Relaxed point defects in NdCdAsO (P4/nmm)

Each is one defect in a periodic cell, named by the atoms that it adds and removes. Nearby atoms may have rearranged, and its site needn't be the most stable one. Unless it was free, the lattice is the bulk crystal's, which may come from another functional.

Nd in place of one Cd atom (As16Cd15Nd17O16, charge +1), loosely relaxed in r2SCAN:
64
Lattice="-8.3501 -8.3501 0 8.3501 -8.3501 0 0 -8.3501 9.26" pbc="T T T"
O -1.046 -15.653 0.003
O -1.043 -11.477 -0.001
O -3.144 -9.387 0.002
O -5.221 -7.304 0.002
O -1.04 -7.303 0.022
O 3.131 -7.305 0.004
O -3.145 -5.22 0.002
O -1.044 -3.13 -0.001
Nd 1.018 -15.653 1.076
Nd -3.141 -11.488 1.093
Nd 1.047 -11.471 1.097
Nd 5.21 -11.47 1.096
Nd -3.119 -7.304 1.077
Nd 1.052 -7.304 1.126
Nd 5.21 -7.304 1.117
Nd 1.046 -3.136 1.097
As -1.05 -17.763 2.783
As -1.053 -13.543 2.782
As -1.036 -9.415 2.778
As -1.032 -5.194 2.781
As -5.214 -13.532 2.855
As 3.12 -13.449 2.857
As -5.232 -9.506 2.856
As 3.133 -9.425 2.855
Cd -1.059 -15.654 4.532
Cd -1.019 -7.305 4.528
Cd 0.95 -17.839 4.638
Cd -5.216 -15.654 4.629
Nd 3.121 -15.655 4.609
Cd -3.123 -13.564 4.62
Cd 0.948 -13.471 4.637
Cd 5.307 -13.476 4.617
Cd -1.045 -11.474 4.62
Cd 7.307 -11.483 4.618
Cd -3.045 -9.483 4.615
Cd 1.04 -9.395 4.615
Cd 5.227 -9.395 4.619
Cd 1.041 -5.215 4.615
Cd -5.214 -11.508 4.786
Cd 3.136 -11.451 4.788
As -3.1 -15.655 6.411
As 0.982 -15.658 6.418
As 5.284 -15.655 6.396
As 1.021 -7.306 6.41
As 1.003 -19.846 6.476
As -3.08 -11.49 6.477
As 1.001 -11.467 6.478
As 5.271 -11.469 6.476
Nd -1.041 -21.912 8.143
Nd -5.218 -17.733 8.133
Nd -1.047 -17.736 8.15
Nd -5.218 -13.576 8.131
Nd -1.047 -13.571 8.15
Nd -1.041 -9.395 8.144
Nd 3.133 -17.748 8.16
Nd 3.132 -13.561 8.162
O 3.131 -19.83 9.226
O 3.13 -11.479 9.226
O 1.053 -21.922 9.25
O -7.297 -17.736 9.251
O 1.05 -17.727 9.253
O 5.212 -17.729 9.252
O 1.049 -13.582 9.253
O 5.212 -13.58 9.251

Cd in place of one O atom (As16Cd17Nd16O15, charge +2), loosely relaxed in r2SCAN:
64
Lattice="-8.3501 -8.3501 0 8.3501 -8.3501 0 0 -8.3501 9.26" pbc="T T T"
O -1.081 -11.455 0.02
O 3.054 -11.328 0.03
O 0.974 -9.344 0.025
O 0.973 -5.267 0.025
O 3.051 -3.283 0.029
O -1.082 -3.154 0.02
O 3.111 -7.305 0.056
O -1.154 -7.305 0.159
Nd 1.025 -15.655 1.026
Nd -3.19 -11.49 1.111
Nd 5.162 -11.468 1.113
Nd 0.976 -11.426 1.149
Nd 5.227 -7.304 1.133
Nd 0.976 -3.184 1.148
Nd 1.036 -7.305 1.184
Nd -2.767 -7.296 1.816
As 3.202 -13.644 2.745
As -5.143 -9.313 2.743
As -1.046 -17.741 2.783
As -5.247 -13.567 2.845
As -1.047 -13.572 2.783
As 3.105 -9.391 2.845
As -0.993 -9.397 2.917
As -0.989 -5.203 2.919
Cd 1.092 -17.686 4.505
Cd 1.089 -13.625 4.506
Cd 3.138 -11.541 4.54
Cd -5.211 -11.418 4.541
Cd -1.045 -19.768 4.637
Cd -5.214 -15.655 4.637
Cd -0.99 -15.656 4.554
Cd -3.142 -13.555 4.599
Cd -1.046 -11.538 4.631
Cd 5.208 -9.404 4.6
Cd 3.169 -15.653 4.69
Cd 5.234 -13.577 4.676
Cd -7.257 -13.545 4.732
Cd -3.119 -9.382 4.674
Cd 1.092 -9.414 4.728
Cd -0.942 -7.305 4.84
As -3.035 -15.655 6.343
As 1.018 -19.71 6.385
As 1.038 -15.658 6.404
As 1.016 -11.602 6.381
As 5.201 -11.518 6.402
As -3.146 -11.441 6.401
As 5.249 -15.655 6.49
As 1.168 -7.305 6.561
Nd -5.359 -18.217 7.924
Nd -5.35 -13.098 7.93
Nd 3.078 -17.646 8.144
Nd 3.076 -13.665 8.143
Nd -1.078 -21.889 8.162
Nd -1.131 -17.712 8.192
Nd -1.131 -13.598 8.191
Nd -1.08 -9.421 8.16
Cd -4.349 -15.661 8.689
O -3.267 -17.863 9.136
O 1.058 -21.864 9.232
O 7.311 -15.656 9.248
O -3.26 -13.457 9.153
O 1.056 -9.447 9.232
O 5.196 -17.725 9.257
O 5.196 -13.584 9.256

Cd in place of one O atom (As16Cd17Nd16O15, charge -2), loosely relaxed in r2SCAN:
64
Lattice="-8.3501 -8.3501 0 8.3501 -8.3501 0 0 -8.3501 9.26" pbc="T T T"
O 3.165 -11.306 0.001
O -1.044 -7.307 0.052
O 3.121 -7.307 0.056
O -1.025 -15.653 0.156
Nd -3.092 -11.559 1.09
Nd 1.043 -11.455 1.096
Nd 5.259 -11.403 1.087
Nd -3.091 -7.306 1.14
Nd 1.048 -3.155 1.092
Nd 1.011 -7.306 1.217
Nd 5.198 -7.306 1.212
Nd 0.665 -15.644 1.701
As -1.169 -9.569 2.648
As -1.17 -5.043 2.64
As 3.041 -13.632 2.726
As -5.307 -9.327 2.721
As -1.042 -17.788 2.798
As -1.052 -13.523 2.812
As -5.162 -13.606 2.881
As 3.188 -9.359 2.878
Cd -0.934 -7.307 4.334
Cd 5.198 -13.618 4.464
Cd -5.211 -11.459 4.52
Cd 3.138 -11.506 4.519
Cd -3.158 -9.346 4.465
Cd 1.028 -17.721 4.623
Cd 1.023 -13.592 4.627
Cd -1.066 -11.457 4.588
Cd 7.287 -11.499 4.575
Cd 0.993 -9.281 4.58
Cd 0.989 -5.332 4.574
Cd -1.184 -15.66 4.694
Cd 3.115 -15.654 4.66
Cd -3.129 -17.628 4.829
Cd -5.233 -15.656 4.782
Cd -3.129 -13.685 4.838
As 1.031 -19.83 6.335
As 5.337 -15.657 6.305
As 1.034 -11.486 6.339
As 5.233 -11.569 6.375
As -3.122 -11.396 6.384
As 0.997 -15.661 6.462
As 1.165 -7.306 6.698
As -3.428 -15.659 6.926
Nd -5.131 -18.173 7.887
Nd -5.14 -13.15 7.898
Nd 3.149 -17.638 8.133
Nd 3.15 -13.677 8.131
Nd -0.929 -21.979 8.163
Nd -1.066 -17.734 8.154
Nd -1.066 -13.579 8.157
Nd -0.925 -9.33 8.166
Cd -5.761 -15.667 8.975
O 1.133 -21.727 9.168
O -1.034 -19.86 9.187
O -3.16 -17.84 9.239
O 1.039 -17.697 9.247
O 5.255 -17.657 9.223
O 5.255 -13.655 9.223
O 1.04 -13.616 9.246
O -3.162 -13.476 9.239
O -1.032 -11.451 9.185
O 1.144 -9.587 9.157
O 3.17 -11.66 9.258

Cd in place of one O atom (As16Cd17Nd16O15, charge -4), loosely relaxed in r2SCAN:
64
Lattice="-8.3501 -8.3501 0 8.3501 -8.3501 0 0 -8.3501 9.26" pbc="T T T"
O 0.944 -13.455 0.01
O 3.138 -11.337 0.006
Cd -5.26 -7.303 0.014
O 7.185 -7.304 0.029
O 3.138 -3.274 0.003
Nd -3.107 -11.492 1.126
Nd 1.026 -11.484 1.125
Nd 5.246 -11.465 1.127
Nd 1.089 -7.305 1.141
Nd 1.03 -3.123 1.123
Nd 5.162 -7.305 1.182
Nd -2.775 -7.297 1.321
Nd 0.645 -15.648 1.375
As 3.141 -13.781 2.321
As -5.206 -9.169 2.311
As -1.076 -9.465 2.747
As -1.003 -17.794 2.799
As -1.009 -13.519 2.811
As -1.071 -5.144 2.752
As -5.214 -13.642 2.97
As 3.133 -9.321 2.967
Cd 3.14 -15.653 4.422
Cd -3.253 -9.4 4.446
Cd 1.174 -17.769 4.499
Cd 5.105 -13.562 4.455
Cd 1.167 -13.545 4.51
Cd 3.131 -11.556 4.537
Cd -5.219 -11.409 4.541
Cd -1.048 -11.465 4.607
Cd 7.309 -11.49 4.606
Cd -0.958 -7.308 4.661
Cd -3.092 -17.608 4.779
Cd -1.112 -15.661 4.764
Cd -3.093 -13.704 4.791
Cd 1.011 -9.258 4.773
Cd 1.012 -5.355 4.777
Cd -5.213 -15.657 4.951
As 1.119 -15.662 6.335
As 5.234 -15.658 6.318
As 0.98 -19.856 6.441
As -3.079 -11.466 6.431
As 0.979 -11.458 6.436
As 5.274 -11.492 6.423
As -7.053 -15.652 7.015
As -3.372 -15.652 7.005
Nd -5.176 -18.121 7.934
Nd -5.176 -13.189 7.936
Nd -1.017 -21.911 8.129
Nd -1.04 -17.777 8.117
Nd 3.153 -17.689 8.073
Nd 3.153 -13.621 8.071
Nd -1.038 -13.532 8.118
Nd -1.013 -9.398 8.129
O -3.059 -17.907 9.19
O 1.072 -17.709 9.24
O -0.928 -15.655 9.231
O 3.14 -15.655 9.244
O 1.073 -13.601 9.239
O -3.052 -13.408 9.202
O -1.043 -19.846 9.25
O 5.2 -17.702 9.259
O 5.198 -13.607 9.259
O -1.04 -11.462 9.25
O 0.956 -9.509 9.256

Cd in place of one O atom (As16Cd17Nd16O15, charge -1, atomic moments summing to 0.5 μB), loosely relaxed in r2SCAN:
64
Lattice="-8.3501 -8.3501 0 8.3501 -8.3501 0 0 -8.3501 9.26" pbc="T T T"
O 3.181 -11.314 0.014
O -1.054 -7.307 0.023
O 3.185 -3.302 0.011
O -1.018 -15.654 0.147
O 3.129 -7.307 0.055
Nd -3.085 -11.546 1.119
Nd 1.059 -11.47 1.091
Nd 5.265 -11.417 1.117
Nd -3.106 -7.307 1.109
Nd 1.063 -3.139 1.086
Nd 1.015 -7.306 1.162
Nd 5.205 -7.306 1.216
Nd 0.668 -15.643 1.703
As 3.058 -13.635 2.718
As -1.097 -9.469 2.726
As -5.293 -9.323 2.714
As -1.099 -5.145 2.721
As -1.034 -17.787 2.795
As -1.043 -13.52 2.808
As -5.179 -13.597 2.872
As 3.174 -9.365 2.87
Cd 5.186 -13.621 4.484
Cd 3.143 -11.521 4.518
Cd -5.208 -11.443 4.52
Cd -3.17 -9.345 4.484
Cd -1 -7.308 4.502
Cd 1.026 -17.715 4.622
Cd 3.099 -15.655 4.646
Cd 1.023 -13.598 4.626
Cd -1.06 -11.466 4.584
Cd 7.294 -11.49 4.57
Cd 1.019 -9.356 4.596
Cd 1.015 -5.257 4.595
Cd -5.226 -15.656 4.736
Cd -1.193 -15.658 4.729
Cd -3.131 -17.643 4.791
Cd -3.134 -13.67 4.8
As 1.04 -19.8 6.357
As 5.256 -15.659 6.358
As 5.252 -11.571 6.369
As 1.043 -11.514 6.359
As -3.103 -11.395 6.378
As 0.998 -15.661 6.46
As 1.02 -7.306 6.514
As -3.469 -15.661 6.872
Nd -5.104 -18.196 7.884
Nd -5.115 -13.129 7.898
Nd -1.06 -17.744 8.14
Nd 3.161 -17.644 8.135
Nd 3.162 -13.672 8.133
Nd -1.061 -13.569 8.143
Nd -0.952 -21.965 8.175
Nd -0.949 -9.344 8.177
Cd -5.827 -15.669 8.894
O 1.144 -21.747 9.127
O 1.156 -9.567 9.113
O -1.032 -19.847 9.222
O -3.155 -17.836 9.243
O 1.041 -17.705 9.24
O 1.042 -13.608 9.239
O 5.256 -13.637 9.25
O -3.158 -13.48 9.243
O -1.03 -11.464 9.22
O 5.257 -17.675 9.25

Cd in place of one O atom (As16Cd17Nd16O15, charge -3, atomic moments summing to 0.5 μB), loosely relaxed in r2SCAN:
64
Lattice="-8.3501 -8.3501 0 8.3501 -8.3501 0 0 -8.3501 9.26" pbc="T T T"
O 3.151 -11.315 0.03
O -0.989 -7.305 0.013
O 3.14 -7.305 0.042
O 3.154 -3.297 0.025
O -1.076 -15.653 0.085
Nd -3.087 -11.526 1.107
Nd 1.022 -11.458 1.104
Nd 5.265 -11.431 1.107
Nd 1.027 -3.148 1.099
Nd 1.048 -7.304 1.183
Nd 5.203 -7.305 1.215
Nd -2.902 -7.3 1.289
Nd 0.705 -15.641 1.482
As 3.099 -13.655 2.633
As -5.254 -9.298 2.626
As -1.109 -9.499 2.664
As -1.106 -5.112 2.663
As -0.988 -17.794 2.757
As -0.999 -13.515 2.774
As -5.204 -13.638 2.944
As 3.139 -9.324 2.945
Cd 5.202 -13.605 4.466
Cd 3.127 -11.531 4.504
Cd -5.223 -11.43 4.502
Cd -3.155 -9.357 4.462
Cd -0.919 -7.306 4.479
Cd 1.064 -17.713 4.58
Cd 3.139 -15.654 4.61
Cd 1.061 -13.597 4.582
Cd 7.316 -11.504 4.558
Cd -1.038 -11.45 4.568
Cd -3.088 -17.632 4.79
Cd -1.163 -15.659 4.752
Cd -3.09 -13.68 4.805
Cd 1.016 -9.245 4.772
Cd 1.016 -5.363 4.768
Cd -5.183 -15.655 4.903
As 5.323 -15.657 6.322
As 1.021 -19.799 6.372
As 1.051 -15.655 6.425
As 5.231 -11.573 6.362
As 1.023 -11.514 6.371
As -3.123 -11.388 6.368
As -7.061 -15.652 6.936
As -3.402 -15.657 7.006
Nd -5.166 -18.18 7.893
Nd -5.171 -13.138 7.905
Nd -0.967 -21.946 8.138
Nd -1.072 -17.739 8.132
Nd 3.158 -17.659 8.128
Nd 3.158 -13.655 8.126
Nd -1.071 -13.57 8.134
Nd -0.964 -9.361 8.14
Cd -5.363 -15.664 9.117
O 1.065 -21.756 9.2
O -1.039 -19.854 9.192
O -3.131 -17.904 9.205
O 1.051 -17.696 9.233
O 5.24 -17.671 9.25
O 1.052 -13.615 9.232
O 5.239 -13.639 9.249
O -3.131 -13.41 9.211
O -1.037 -11.455 9.189
O 1.076 -9.56 9.183

Cd in place of one As atom (As15Cd17Nd16O16, charge +1), relaxed in r2SCAN:
64
Lattice="-8.3501 -8.3501 0 8.3501 -8.3501 0 0 -8.3501 9.26" pbc="T T T"
O -3.121 -13.569 0.027
O -5.219 -11.472 0.024
O -1.043 -11.486 0.012
O 3.13 -11.491 0.024
O -3.131 -9.396 0.004
O 5.23 -9.393 0.028
O -3.131 -5.218 0.005
O -1.041 -3.127 0.013
O 1.036 -9.408 0.114
O -1.048 -7.306 0.073
O 1.034 -5.203 0.114
O 3.153 -7.306 0.151
Nd 1.047 -15.657 1.025
Nd -3.129 -11.48 1.143
Nd 1.039 -11.508 1.139
Nd 5.22 -11.482 1.138
Nd -3.149 -7.307 1.12
Nd 1.041 -3.104 1.143
Nd 1.04 -7.307 1.187
Nd 5.25 -7.306 1.158
As -1.124 -17.805 2.72
As -1.122 -13.508 2.72
As 3.182 -13.507 2.705
As -5.169 -9.454 2.703
As -5.216 -13.551 2.89
As -1.068 -9.391 2.889
As 3.135 -9.412 2.893
As -1.071 -5.216 2.889
Cd 1.038 -17.678 4.33
Cd 3.122 -15.656 4.291
Cd 1.038 -13.634 4.331
Cd -0.975 -15.655 4.383
Cd -1.056 -19.799 4.663
Cd -3.116 -17.742 4.663
Cd -5.19 -15.655 4.655
Cd -3.115 -13.569 4.664
Cd 5.196 -13.558 4.671
Cd -7.315 -13.529 4.652
Cd -5.209 -11.456 4.664
Cd -1.055 -11.511 4.663
Cd 3.142 -11.507 4.667
Cd -3.154 -9.406 4.665
Cd 1.036 -9.432 4.655
Cd -1.087 -7.305 4.672
As 1.046 -19.564 6.376
As -2.872 -15.656 6.406
As 4.92 -15.66 6.399
As 1.047 -11.751 6.377
As 1.04 -7.303 6.433
Cd 1.145 -15.657 6.533
As -3.13 -11.478 6.467
As 5.222 -11.481 6.469
Nd -5.192 -17.775 8.146
Nd -5.191 -13.536 8.147
Nd -1.073 -9.42 8.149
Nd -1.071 -21.893 8.151
Nd -1.029 -17.744 8.224
Nd -1.031 -13.569 8.222
Nd 3.13 -17.732 8.261
Nd 3.129 -13.583 8.259
O 1.042 -21.905 9.199
O -5.201 -15.656 9.19
O 7.295 -15.657 9.205
O 1.041 -9.409 9.198

Cd in place of one As atom (As15Cd17Nd16O16, charge +3), loosely relaxed in r2SCAN:
64
Lattice="-8.3501 -8.3501 0 8.3501 -8.3501 0 0 -8.3501 9.26" pbc="T T T"
O -3.117 -13.561 0.031
O -1.058 -11.512 0.039
O 5.235 -9.402 0.032
O -1.059 -3.102 0.038
O -5.206 -11.463 0.051
O 3.146 -11.501 0.052
O -3.146 -9.411 0.06
O -3.145 -5.201 0.059
Nd 1.05 -15.656 1.067
Nd 1.04 -11.471 1.111
Nd -3.107 -7.306 1.115
Nd 1.044 -7.306 1.1
Nd 5.193 -7.306 1.093
Nd 1.038 -3.142 1.11
Nd -3.127 -11.493 1.177
Nd 5.224 -11.47 1.179
As -1.032 -17.776 2.833
As -5.196 -13.567 2.829
As 3.107 -13.593 2.828
As -1.026 -13.534 2.835
As -5.238 -9.369 2.827
As -1.055 -9.397 2.826
As 3.156 -9.391 2.828
As -1.054 -5.212 2.828
Cd -1.163 -15.656 4.405
Cd 1.041 -17.824 4.513
Cd 3.194 -15.657 4.516
Cd 1.042 -13.49 4.526
Cd -5.185 -15.655 4.626
Cd 5.23 -13.561 4.637
Cd -5.198 -11.494 4.639
Cd 3.15 -11.466 4.637
Cd -3.118 -9.401 4.638
Cd 1.05 -9.389 4.58
Cd -1.051 -7.305 4.624
Cd 1.049 -5.219 4.583
Cd -3.148 -13.542 4.671
Cd 7.285 -11.511 4.682
Cd -1.064 -11.448 4.679
Cd 5.2 -9.421 4.672
As 1.054 -19.747 6.421
As -2.943 -15.658 6.443
Cd 0.98 -15.662 6.441
As 5.1 -15.657 6.433
As 1.051 -11.557 6.419
As 1.069 -7.304 6.411
As -3.142 -11.474 6.464
As 5.204 -11.49 6.465
Nd -1.05 -21.917 8.151
Nd -5.205 -17.753 8.162
Nd -1.117 -17.818 8.193
Nd 3.197 -17.824 8.186
Nd -5.205 -13.561 8.163
Nd -1.116 -13.497 8.193
Nd 3.196 -13.49 8.183
Nd -1.049 -9.396 8.153
O 1.047 -21.906 9.238
O 1.039 -17.731 9.197
O -5.189 -15.657 9.236
O -1.019 -15.657 9.192
O 3.102 -15.656 9.179
O 1.039 -13.581 9.197
O 1.048 -9.407 9.239
O 7.295 -15.656 9.251

One O vacancy (As32Cd32Nd32O31, charge +2), relaxed in r2SCAN:
127
Lattice="8.3501 8.3501 -9.26 8.3501 -8.3501 -9.26 -8.3501 8.3501 -9.26" pbc="T T T"
As 7.284 7.31 -24.954
Cd 7.314 5.211 -23.16
Cd 5.208 7.315 -23.137
Cd 7.302 9.394 -23.122
Cd 5.208 11.473 -23.136
As 9.403 5.239 -21.371
As 5.218 5.234 -21.342
As 5.215 9.394 -21.33
Nd 3.134 3.343 -19.786
Nd 11.482 3.142 -19.661
Nd 7.293 3.123 -19.641
Nd 3.132 7.344 -19.628
Nd 7.302 7.306 -19.627
Nd 3.132 11.444 -19.628
O 7.329 1.043 -18.505
O 11.482 1.043 -18.545
O 15.634 1.044 -18.506
O 1.129 3.046 -18.516
O 5.132 3.045 -18.516
O 9.391 3.132 -18.538
O 3.132 5.242 -18.534
O 7.283 5.194 -18.52
O 11.481 5.216 -18.527
O 1.043 7.302 -18.498
O 5.22 7.302 -18.498
O 9.388 7.3 -18.518
O 3.132 9.393 -18.497
O 7.305 9.394 -18.516
O 1.043 11.486 -18.498
O 3.132 13.545 -18.534
Nd 9.431 1.044 -17.411
Nd 13.532 1.044 -17.412
Nd 1.049 5.204 -17.396
Nd 5.214 5.205 -17.396
Nd 9.394 5.214 -17.411
Nd 1.033 9.394 -17.379
Nd 5.229 9.394 -17.379
Nd 1.049 13.583 -17.396
Nd 0.832 1.045 -17.246
Nd 5.43 1.042 -17.244
As 3.133 -0.964 -15.778
As 3.132 3.051 -15.778
As 7.328 -1.039 -15.693
As 11.482 -1.04 -15.699
As -1.067 3.126 -15.694
As 7.328 3.126 -15.693
As 11.482 3.126 -15.699
As -1.06 7.314 -15.673
As 3.132 7.304 -15.704
As 7.324 7.314 -15.672
As -1.06 11.472 -15.673
As 3.131 11.483 -15.705
Cd 3.131 -3.116 -13.951
Cd 3.131 5.203 -13.951
Cd 7.299 -3.139 -13.9
Cd 11.482 -3.132 -13.928
Cd 1.055 -1.031 -13.907
Cd 5.208 -1.031 -13.905
Cd 9.406 -1.035 -13.876
Cd 3.132 1.044 -13.874
Cd 7.311 1.044 -13.862
Cd 11.482 1.043 -13.893
Cd 1.055 3.12 -13.907
Cd 5.208 3.12 -13.906
Cd 9.406 3.123 -13.876
Cd -1.036 5.226 -13.9
Cd 7.299 5.226 -13.9
Cd -3.14 7.319 -13.859
Cd 1.05 7.312 -13.88
Cd 5.214 7.311 -13.88
Cd -1.055 9.394 -13.855
Cd 3.132 9.393 -13.895
Cd -3.14 11.469 -13.859
Cd 1.049 11.477 -13.88
Cd 5.213 11.477 -13.88
As 5.21 -3.111 -12.111
As 9.395 -3.116 -12.082
As 1.043 1.045 -12.084
As 5.221 1.046 -12.084
As 9.399 1.044 -12.07
As -3.132 5.204 -12.082
As 1.053 5.201 -12.111
As 5.21 5.2 -12.112
As 9.395 5.205 -12.082
As 1.039 9.395 -12.074
As 5.224 9.395 -12.075
As -3.199 9.394 -12.008
Nd -5.217 7.095 -10.525
Nd 7.321 -5.226 -10.381
Nd 3.132 -1.043 -10.378
Nd 7.312 -1.045 -10.367
Nd -1.048 3.132 -10.367
Nd 3.132 3.131 -10.378
Nd 7.312 3.132 -10.367
Nd -1.057 7.314 -10.381
Nd 3.132 7.296 -10.401
Nd 7.321 7.314 -10.381
O 5.222 -5.217 -9.279
O 7.33 -3.156 -9.26
O 5.225 -1.05 -9.259
O 3.131 1.043 -9.262
O 7.309 1.043 -9.256
O 1.037 3.139 -9.258
O 5.226 3.138 -9.259
O -1.067 5.243 -9.26
O 3.132 5.221 -9.267
O 7.33 5.243 -9.26
O 1.041 7.306 -9.278
O 5.222 7.305 -9.279
O -7.22 7.392 -9.256
O -3.218 7.393 -9.255
O -3.13 3.135 -9.238
Nd 5.218 -3.136 -8.152
Nd 1.044 5.224 -8.151
Nd 5.218 5.223 -8.152
Nd 1.045 1.044 -8.142
Nd 5.218 1.044 -8.142
Nd -3.136 5.232 -8.136
As 3.132 -1.045 -6.434
As -1.027 3.122 -6.412
As 3.132 3.13 -6.435
Cd 3.132 -3.132 -4.668
Cd 3.132 1.043 -4.655
Cd 1.054 -1.031 -4.598
Cd -1.032 1.043 -4.594
Cd 1.054 3.119 -4.599
As 1.113 1.045 -2.749

One Cd vacancy (As32Cd31Nd32O32, charge -2), relaxed in r2SCAN:
127
Lattice="8.3501 8.3501 -9.26 8.3501 -8.3501 -9.26 -8.3501 8.3501 -9.26" pbc="T T T"
As 7.349 7.351 -24.942
Cd 7.413 5.328 -23.161
Cd 5.242 7.318 -23.162
As 5.245 5.241 -21.351
As 9.435 5.279 -21.364
As 5.196 9.395 -21.341
Nd 3.132 3.136 -19.654
Nd 7.312 3.136 -19.64
Nd 11.482 3.144 -19.638
Nd 3.132 7.318 -19.647
Nd 7.314 7.324 -19.628
Nd 3.132 11.47 -19.647
O 3.131 1.044 -18.565
O 3.131 5.23 -18.551
O 3.131 13.557 -18.55
O 7.304 1.044 -18.529
O 11.481 1.043 -18.52
O 1.043 3.135 -18.54
O 5.22 3.135 -18.54
O 9.395 3.133 -18.52
O 7.308 5.216 -18.518
O 1.05 7.312 -18.513
O 5.213 7.312 -18.513
O 3.131 9.394 -18.516
O 7.291 9.394 -18.476
O 1.05 11.477 -18.513
O 5.213 11.477 -18.513
O 1.042 15.654 -18.54
Nd 1.066 1.044 -17.398
Nd 5.195 1.044 -17.398
Nd 9.381 1.044 -17.401
Nd 13.581 1.044 -17.401
Nd 1.06 5.21 -17.402
Nd 5.202 5.21 -17.402
Nd 9.389 5.213 -17.395
Nd 1.057 9.394 -17.38
Nd 5.205 9.394 -17.381
Nd 1.06 13.578 -17.401
As 3.132 -1.025 -15.801
As 3.131 3.112 -15.801
As 11.482 -1.051 -15.698
As 7.264 -1 -15.681
As -1.002 3.086 -15.682
As 7.264 3.085 -15.682
As 11.481 3.137 -15.699
As -1.024 7.276 -15.676
As 3.131 7.328 -15.692
As 7.287 7.275 -15.677
As -1.024 11.511 -15.676
As 3.131 11.459 -15.692
Cd 3.132 -3.085 -13.984
Cd 3.131 5.172 -13.984
Cd 11.482 -3.119 -13.874
Cd 7.2 -3.023 -13.901
Cd 9.371 -1.032 -13.902
Cd 1.322 -0.765 -13.879
Cd 4.941 -0.765 -13.879
Cd 11.481 1.044 -13.909
Cd 1.321 2.854 -13.88
Cd 4.941 2.854 -13.88
Cd -3.108 3.12 -13.902
Cd 9.371 3.12 -13.902
Cd -0.937 5.11 -13.901
Cd 7.199 5.11 -13.901
Cd 11.481 5.206 -13.875
Cd -3.094 7.269 -13.874
Cd 9.357 7.269 -13.874
Cd -1.029 9.394 -13.922
Cd 3.131 9.394 -13.886
Cd 7.292 9.393 -13.923
Cd -3.094 11.52 -13.873
Cd -1.001 1.043 -13.822
Cd 7.264 1.043 -13.822
Cd 1.057 7.282 -13.845
Cd 5.205 7.282 -13.845
Cd 1.057 11.507 -13.845
As 5.179 -3.072 -12.104
As 9.368 -3.11 -12.091
As 9.416 1.045 -12.081
As -3.106 5.199 -12.091
As 1.084 5.162 -12.104
As 5.177 5.161 -12.104
As 9.369 5.199 -12.091
As -3.12 9.395 -12.102
As 1.041 9.395 -12.077
As 5.222 9.395 -12.077
As 1.036 1.045 -11.97
As 5.226 1.045 -11.97
Nd 7.302 -5.214 -10.38
Nd 3.132 -1.022 -10.377
Nd 7.3 -1.026 -10.368
Nd -1.037 3.114 -10.368
Nd 3.132 3.11 -10.377
Nd 7.3 3.114 -10.368
Nd -5.218 7.302 -10.394
Nd -1.039 7.302 -10.38
Nd 3.132 7.294 -10.378
Nd 7.302 7.301 -10.38
O 7.308 -7.307 -9.27
O 5.218 -5.217 -9.26
O 3.131 -3.129 -9.251
O 7.305 -3.134 -9.257
O -1.043 5.221 -9.257
O 3.131 5.216 -9.251
O 7.305 5.221 -9.257
O -3.13 7.304 -9.28
O 1.045 7.306 -9.26
O 5.218 7.306 -9.26
O 1.042 -1.043 -9.232
O 5.221 -1.043 -9.232
O 3.131 1.044 -9.215
O 7.321 1.044 -9.217
O 1.042 3.132 -9.231
O 5.221 3.132 -9.232
Nd 5.223 -3.136 -8.135
Nd 1.039 1.044 -8.12
Nd 5.223 1.044 -8.12
Nd -3.148 5.228 -8.141
Nd 1.038 5.224 -8.135
Nd 5.223 5.224 -8.135
As 3.132 -1.058 -6.414
As 3.132 3.143 -6.413
As -1.064 3.16 -6.416
Cd 3.132 1.043 -4.64
Cd -3.145 3.157 -4.585
Cd 1.007 3.169 -4.613
As 1.032 1.044 -2.843
